Relaxed structures from a DFT study of these cases:
- benzoic acid adsorbed on amorphous HfO2 with 6.7 OH per nm²
- the reaction PhCOOH → C7H5O2* + H* (by O-H scission; PhCOOH = benzoic acid) on amorphous HfO2 with 6.7 OH per nm²
- the reaction OH* + PhCOOH → C7H5O2* + H2O (PhCOOH = benzoic acid) on amorphous HfO2 with 6.7 OH per nm²

They can include metastable forms and reference structures, such as a clean host or a free molecule. Learned potentials proposed many of the starting structures, and made any amorphous part.

A slab (C7H18Hf28O64), relaxed in r2SCAN+rVV10 with the first 49 atoms held:
117
Lattice="11.0452 0 0 -0.3012 10.8186 0 0 0 35" pbc="T T F"
H 3.936 6.808 6
O 4.146 7.474 6.655
H 0.503 1.544 7.021
H 2.618 3.776 7.005
O 1.034 0.885 7.479
O 1.971 3.436 7.627
H 6.892 8.544 7.691
O 1.544 9.102 7.87
O 9.528 8.735 8.066
Hf 3.057 7.979 8.209
H 4.377 10.627 8.22
O 2.018 6.307 8.3
O 4.565 9.685 8.312
O 6.901 8.256 8.61
Hf -0.088 9.996 8.558
O 10.165 4.413 8.75
Hf 2.333 1.742 8.914
O 4.261 1.958 8.916
Hf 1.026 4.792 8.981
H 6.879 6.044 8.958
O 9.872 0.572 9.287
O 6.962 5.309 9.578
O 7.57 2.533 9.751
Hf 8.725 8.243 9.782
O 1.72 0.124 9.932
Hf 5.617 9.168 10.042
O 1.548 3.061 10.13
Hf 8.717 4.309 10.109
O 3.958 7.954 10.117
Hf 5.618 2.347 10.356
O 9.403 6.454 10.39
O 10.53 9.066 10.431
O 5.564 0.263 10.567
Hf 8.797 1.012 10.78
O 7.66 9.826 10.836
O 0.983 5.385 10.872
O 5.046 4.194 10.951
O 6.887 7.56 10.973
O 9.74 2.813 11.216
Hf 6.206 5.764 11.69
O 1.466 8.172 11.661
Hf 0.732 10.249 11.7
Hf -0.152 6.857 11.828
Hf 0.517 3.438 11.92
O 7.726 4.499 11.956
O 4.279 2.08 12.061
O 6.846 1.814 12.203
Hf 3.387 7.977 12.179
O 5.192 9.052 12.168
O 10.028 0.181 12.201
O 1.039 1.516 12.361
O 4.184 6.126 12.358
O 10.289 5.051 12.619
O 2.803 10.168 12.555
Hf 5.21 0.302 12.678
Hf 3.967 3.928 12.76
Hf 7.371 8.73 12.799
O 9.396 8.102 12.852
O 2.04 4.119 13.147
O 6.764 6.862 13.444
Hf 7.52 3.075 13.612
O 5.785 4.426 13.645
O 6.705 10.447 13.623
O 0.47 9.893 13.725
O 0.427 6.843 13.94
Hf 10.776 1.054 13.966
O 8.851 1.727 14.196
O -0.04 3.154 14.205
O 3.036 8.117 14.254
H 5.511 4.948 14.417
O 4.402 0.182 14.525
O 3.833 2.808 14.546
Hf 10.313 5.132 14.609
Hf 2.262 10.095 14.746
O 8.304 4.711 14.786
Hf 10.171 8.582 14.787
O 6.466 1.952 14.956
O 7.872 8.64 14.985
O 1.532 1.236 15.092
Hf 1.92 3.301 15.077
O 3.389 5.267 15.223
O 9.59 10.484 15.218
Hf 7.518 6.608 15.27
Hf 7.873 0.253 15.391
Hf 1.979 6.823 15.394
O 9.537 6.788 15.677
O 0.883 4.987 15.835
O 0.995 8.61 15.873
Hf 4.694 1.61 15.954
O 6.046 6.042 16.437
O 3.337 0.035 16.699
O 6.165 0.194 16.668
O 8.688 1.709 16.902
O 3.063 3.071 16.925
H 6.51 3.334 16.923
Hf 4.394 5.081 16.979
O 5.555 3.297 17.055
O 3.031 6.78 17.206
H 2.631 0.2 17.335
H 5.671 10.282 17.259
O 8.399 10.418 17.514
C 9.167 0.765 17.617
H 2.627 2.874 17.766
H 2.876 7.147 18.078
H 10.172 3.174 18.259
C 10.378 1.05 18.432
C 10.788 2.368 18.638
H 10.549 9.798 18.692
C -0.176 10.814 18.886
O 4.074 5.118 18.955
C 0.925 2.633 19.318
C 1.319 0.26 19.545
H 1.236 3.658 19.495
H 4.639 4.615 19.545
C 1.718 1.577 19.767
H 1.638 10.26 19.891
H 2.644 1.783 20.293

A slab (C7H18Hf28O64), relaxed in r2SCAN+rVV10 with the first 49 atoms held:
117
Lattice="11.0452 0 0 -0.3012 10.8186 0 0 0 35" pbc="T T F"
H 3.936 6.808 6
O 4.147 7.473 6.655
H 0.503 1.544 7.021
H 2.618 3.776 7.005
O 1.034 0.885 7.479
O 1.971 3.436 7.627
H 6.892 8.544 7.691
O 1.544 9.102 7.869
O 9.528 8.735 8.066
Hf 3.057 7.979 8.209
H 4.377 10.627 8.22
O 2.018 6.307 8.3
O 4.565 9.685 8.311
O 6.901 8.257 8.61
Hf -0.088 9.996 8.559
O 10.165 4.413 8.75
Hf 2.333 1.742 8.914
O 4.261 1.958 8.916
Hf 1.026 4.792 8.981
H 6.879 6.044 8.958
O 9.872 0.572 9.287
O 6.962 5.309 9.578
O 7.571 2.533 9.751
Hf 8.725 8.243 9.782
O 1.72 0.124 9.932
Hf 5.617 9.168 10.042
O 1.548 3.061 10.13
Hf 8.717 4.309 10.109
O 3.958 7.954 10.117
Hf 5.618 2.347 10.356
O 9.403 6.454 10.389
O 10.53 9.066 10.431
O 5.564 0.263 10.567
Hf 8.797 1.012 10.78
O 7.66 9.826 10.836
O 0.983 5.385 10.872
O 5.046 4.194 10.951
O 6.887 7.56 10.973
O 9.74 2.813 11.216
Hf 6.206 5.764 11.69
O 1.466 8.172 11.661
Hf 0.733 10.249 11.7
Hf -0.152 6.857 11.828
Hf 0.517 3.438 11.92
O 7.726 4.499 11.956
O 4.279 2.079 12.061
O 6.846 1.814 12.203
Hf 3.387 7.977 12.179
O 5.192 9.052 12.168
O 9.946 0.172 12.269
O 0.977 1.477 12.339
O 4.173 6.116 12.331
Hf 5.16 0.302 12.648
O 10.289 5.037 12.584
O 2.792 10.185 12.551
Hf 4.029 3.999 12.777
O 9.404 8.101 12.806
Hf 7.384 8.693 12.751
O 2.086 3.893 13.158
O 6.757 6.869 13.454
O 6.703 10.453 13.494
Hf 7.462 3.12 13.602
O 5.778 4.281 13.611
O 0.444 9.905 13.726
O 0.406 6.856 13.904
Hf 10.779 1.064 13.99
O -0.071 3.153 14.21
O 3.016 8.111 14.241
O 8.853 1.741 14.306
O 4.448 0.094 14.546
Hf 10.248 5.143 14.567
O 8.281 4.714 14.808
Hf 10.164 8.602 14.757
Hf 2.246 10.082 14.762
H 5.711 4.989 14.902
O 7.899 8.726 14.886
O 6.501 1.861 14.989
O 3.207 5.213 15.025
O 1.554 1.223 15.071
Hf 7.898 0.14 15.161
O 3.886 2.848 15.234
Hf 1.869 3.321 15.153
Hf 7.471 6.62 15.341
Hf 1.933 6.794 15.366
O 9.61 10.509 15.383
O 9.492 6.826 15.583
O 0.753 5.039 15.812
O 5.823 5.427 15.822
O 0.985 8.62 15.853
Hf 4.918 1.338 16.076
O 3.085 10.72 16.708
O 6.593 0.086 16.774
Hf 4.181 4.688 16.835
O 2.348 3.593 17.241
O 2.962 6.486 17.173
O 7.107 7.293 17.27
H 2.766 0.017 17.433
H 6.505 10.201 17.437
O 5.029 2.816 17.565
H 1.661 4.17 17.601
H 2.966 6.932 18.021
C 7.862 8.023 18.043
H 8.315 5.357 18.313
O 7.62 9.202 18.304
H 5.507 2.971 18.384
O 4.977 5.282 18.554
C 9.158 5.954 18.644
C 9.07 7.347 18.603
H 5.387 6.139 18.693
C 10.144 8.121 19.039
H 10.06 9.2 18.997
C 10.31 5.343 19.118
H 10.368 4.262 19.166
C 0.343 6.119 19.535
C 0.258 7.507 19.492
H 1.095 8.113 19.82
H 1.244 5.641 19.904

A slab (C7H20Hf28O65), relaxed in r2SCAN+rVV10 with the first 49 atoms held:
120
Lattice="11.0452 0 0 -0.3012 10.8186 0 0 0 35" pbc="T T F"
H 3.936 6.808 6
O 4.147 7.473 6.655
H 0.503 1.544 7.021
H 2.618 3.776 7.005
O 1.034 0.885 7.479
O 1.971 3.436 7.627
H 6.892 8.544 7.691
O 1.544 9.102 7.869
O 9.528 8.735 8.066
Hf 3.057 7.979 8.209
H 4.377 10.627 8.22
O 2.018 6.307 8.3
O 4.565 9.685 8.311
O 6.901 8.257 8.61
Hf -0.088 9.996 8.559
O 10.165 4.413 8.75
Hf 2.333 1.742 8.914
O 4.261 1.958 8.916
Hf 1.026 4.792 8.981
H 6.879 6.044 8.958
O 9.872 0.572 9.287
O 6.962 5.309 9.578
O 7.571 2.533 9.751
Hf 8.725 8.243 9.782
O 1.72 0.124 9.932
Hf 5.617 9.168 10.042
O 1.548 3.061 10.13
Hf 8.717 4.309 10.109
O 3.958 7.954 10.117
Hf 5.618 2.347 10.356
O 9.403 6.454 10.389
O 10.53 9.066 10.431
O 5.564 0.263 10.567
Hf 8.797 1.012 10.78
O 7.66 9.826 10.836
O 0.983 5.385 10.872
O 5.046 4.194 10.951
O 6.887 7.56 10.973
O 9.74 2.813 11.216
Hf 6.206 5.764 11.69
O 1.466 8.172 11.661
Hf 0.733 10.249 11.7
Hf -0.152 6.857 11.828
Hf 0.517 3.438 11.92
O 7.726 4.499 11.956
O 4.279 2.079 12.061
O 6.846 1.814 12.203
Hf 3.387 7.977 12.179
O 5.192 9.052 12.168
O 9.956 0.152 12.257
O 0.975 1.478 12.332
O 4.174 6.112 12.33
O 2.781 10.164 12.541
Hf 5.186 0.306 12.646
O 10.302 5.036 12.597
Hf 4.025 4 12.77
O 9.402 8.085 12.793
Hf 7.38 8.726 12.759
O 2.085 3.866 13.169
O 6.734 6.905 13.478
O 6.682 10.461 13.543
Hf 7.475 3.107 13.618
O 5.774 4.247 13.609
O 0.431 9.898 13.724
O 0.383 6.87 13.924
Hf 10.781 1.062 13.96
O 8.854 1.692 14.24
O -0.085 3.146 14.228
O 3.009 8.104 14.243
O 4.38 0.173 14.503
Hf 10.221 5.142 14.582
Hf 10.162 8.568 14.747
Hf 2.235 10.079 14.741
O 8.277 4.688 14.797
H 5.811 4.847 14.928
O 7.979 8.788 14.856
O 3.208 5.203 15.017
O 1.554 1.217 15.054
O 6.52 1.857 15.06
Hf 7.921 0.15 15.249
Hf 1.856 3.311 15.166
O 3.883 2.857 15.304
Hf 7.415 6.688 15.367
Hf 1.93 6.794 15.379
O 9.688 10.516 15.468
O 9.451 6.824 15.622
O 0.747 5.041 15.817
O 5.899 5.285 15.853
O 0.978 8.607 15.866
Hf 4.911 1.297 16.077
O 6.067 10.57 16.61
H 10.475 0.434 16.741
O 3.064 10.676 16.694
Hf 4.187 4.657 16.795
H 5.964 9.623 16.828
O 6.584 7.653 16.924
O 8.443 1.444 17.063
O 2.966 6.453 17.17
O 2.352 3.593 17.251
O 10.634 1.183 17.429
H 7.705 3.787 17.432
H 2.436 10.758 17.416
C 9.512 1.848 17.54
H 5.978 7.145 17.485
O 5.056 2.791 17.597
H 1.672 4.175 17.613
C 8.558 4.066 18.042
H 3.17 6.912 17.988
C 9.598 3.149 18.223
H 5.596 2.797 18.389
H 7.882 6.072 18.424
O 4.917 5.52 18.487
C 8.665 5.339 18.586
C 10.727 3.499 18.965
H 5.603 5.142 19.04
H 0.48 2.779 19.091
C 9.798 5.691 19.313
C 10.821 4.77 19.514
H 9.885 6.693 19.718
H 0.653 5.046 20.088
